Relaxed structures from a DFT study of a free-standing 4.93 nm thick (0001) film of MoP (P-6m2); 31 atomic layers, both faces Mo-terminated

They can include metastable forms, forms that only their symmetry keeps from distorting, and reference structures, such as a clean host or a free molecule. Many lattices were held, and may come from another functional.

A film (16 Mo and 15 P atoms), relaxed in PBEsol:
31
Lattice="3.2359 0 0 1.618 2.8024 0 0 0 62.7" pbc="T T F"
Mo 3.237 0.005 7.744
P 1.62 0.939 9.133
Mo 3.237 0.006 10.793
P 1.619 0.94 12.361
Mo 3.236 0.005 13.958
P 1.616 0.939 15.539
Mo 3.234 0.005 17.121
P 1.616 0.941 18.703
Mo 3.234 0.007 20.284
P 1.615 0.941 21.865
Mo 3.232 0.007 23.446
P 1.612 0.941 25.028
Mo 3.231 0.008 26.609
P 1.612 0.943 28.19
Mo 3.23 0.01 29.773
P 1.611 0.944 31.355
Mo 3.228 0.01 32.937
P 1.611 0.944 34.52
Mo 3.229 0.011 36.101
P 1.611 0.946 37.682
Mo 3.229 0.012 39.263
P 1.611 0.947 40.845
Mo 3.23 0.012 42.426
P 1.612 0.947 44.006
Mo 3.231 0.013 45.589
P 1.613 0.947 47.171
Mo 3.232 0.014 48.752
P 1.614 0.947 50.348
Mo 3.232 0.013 51.916
P 1.615 0.948 53.576
Mo 3.232 0.014 54.964

A film (16 Mo and 15 P atoms), relaxed in PBEsol:
31
Lattice="3.2359 0 0 1.618 2.8024 0 0 0 62.7" pbc="T T F"
Mo 0 0 7.793
P 1.618 0.934 9.182
Mo 0 0 10.841
P 1.618 0.934 12.407
Mo 0 0 14.001
P 1.618 0.934 15.581
Mo 0 0 17.16
P 1.618 0.934 18.738
Mo 0 0 20.316
P 1.618 0.934 21.892
Mo 0 0 23.468
P 1.618 0.934 25.044
Mo 0 0 26.62
P 1.618 0.934 28.195
Mo 0 0 29.773
P 1.618 0.934 31.35
Mo 0 0 32.927
P 1.618 0.934 34.505
Mo 0 0 36.08
P 1.618 0.934 37.656
Mo 0 0 39.232
P 1.618 0.934 40.808
Mo 0 0 42.384
P 1.618 0.934 43.962
Mo 0 0 45.54
P 1.618 0.934 47.119
Mo 0 0 48.699
P 1.618 0.934 50.293
Mo 0 0 51.859
P 1.618 0.934 53.518
Mo 0 0 54.907

A film (16 Mo and 15 P atoms), relaxed in r2SCAN:
31
Lattice="3.2359 0 0 1.618 2.8024 0 0 0 62.7" pbc="T T F"
Mo 0 0 7.603
P 1.618 0.934 8.996
Mo 0 0 10.681
P 1.618 0.934 12.255
Mo 0 0 13.868
P 1.618 0.934 15.459
Mo 0 0 17.051
P 1.618 0.934 18.643
Mo 0 0 20.23
P 1.618 0.934 21.819
Mo 0 0 23.406
P 1.618 0.934 24.992
Mo 0 0 26.582
P 1.618 0.934 28.169
Mo 0 0 29.761
P 1.618 0.934 31.35
Mo 0 0 32.939
P 1.618 0.934 34.531
Mo 0 0 36.118
P 1.618 0.934 37.708
Mo 0 0 39.294
P 1.618 0.934 40.881
Mo 0 0 42.47
P 1.618 0.934 44.057
Mo 0 0 45.649
P 1.618 0.934 47.241
Mo 0 0 48.832
P 1.618 0.934 50.445
Mo 0 0 52.019
P 1.618 0.934 53.704
Mo 0 0 55.097
